Relaxed point defects in Y3VO6 (Cmc21)

Each is one defect in a periodic cell, named by the atoms that it adds and removes. Nearby atoms may have rearranged, and its site needn't be the most stable one. Unless it was free, the lattice is the bulk crystal's, which may come from another functional.

One V vacancy (O48V7Y24, net moment 11 μB), relaxed in r2SCAN+U:
79
Lattice="-8.8439 0 5.4668 -17.6877 0 0 0 -11.0864 0" pbc="T T T"
O -13.542 -7.896 0.623
O -4.339 -5.116 0.619
O -7.556 -8.19 0.671
O -4.611 -7.964 0.676
O -13.063 -5.015 0.724
O -17.609 -2.67 0.744
O -8.793 -2.366 0.696
O -16.236 -5.641 0.822
O -19.043 -5.427 0.849
O -5.786 -2.687 0.839
O -14.589 -2.65 0.784
O -11.776 -2.552 0.845
O -3.029 -2.609 0.808
O -5.847 -10.963 0.916
O -14.706 -10.902 0.935
O -2.993 -10.883 0.942
O -8.927 -10.526 0.865
O -10.303 -8.141 0.872
O -7.393 -5.354 0.857
O -10.222 -5.345 0.889
O -11.789 -10.814 1.002
O -16.749 -8.403 1.077
O -17.744 -0.295 1.302
O -19.917 -7.919 1.537
Y -8.832 -6.681 2.133
Y -17.771 -6.748 2.183
Y -14.971 -4.479 2.207
Y -4.407 -1.162 2.161
Y -13.21 -1.122 2.169
Y -20.3 -4.35 2.264
Y -16.041 -9.988 2.436
Y -19.392 -9.936 2.41
Y -7.074 -9.902 2.429
Y -11.506 -4.363 2.384
Y -6.083 -4.45 2.376
V -13.352 -7.734 2.506
V -3.997 -7.716 2.471
V -17.663 -1.934 2.497
Y -10.455 -9.873 2.639
V -8.791 -2.16 2.602
O -21.859 -6.128 3.148
O -8.618 -8.587 3.326
O -5.552 -8.547 3.331
O -13.343 -6.041 3.393
O -22.022 -3.257 3.367
O -13.286 -3.197 3.355
O -18.98 -2.758 3.396
O -16.315 -2.826 3.356
O -14.704 -8.523 3.561
O -11.916 -8.473 3.599
O -10.277 -5.765 3.625
O -7.365 -5.816 3.58
O -16.317 -5.671 3.584
O -10.188 -2.953 3.599
O -7.387 -2.988 3.553
O -8.812 -0.485 3.587
O -17.743 -8.717 3.651
O -19.155 -5.615 3.686
O -23.502 -0.245 3.681
O -20.647 -0.217 3.67
O -14.612 -0.234 3.657
O -11.788 -0.223 3.715
O -20.671 -8.544 3.836
O -17.589 -0.44 3.772
Y -22.069 -9.985 4.91
Y -13.276 -9.969 4.9
Y -8.776 -4.51 4.859
Y -17.676 -4.388 4.862
Y -24.461 -7.407 5.006
Y -15.008 -6.729 5.049
Y -11.615 -6.737 5.129
Y -15.888 -1.239 5.115
Y -20.518 -6.617 5.163
V -13.248 -3.423 5.228
Y -24.802 -1.226 5.174
Y -10.502 -1.231 5.201
Y -19.331 -1.069 5.225
V -21.988 -3.361 5.266
V -17.849 -8.961 5.405
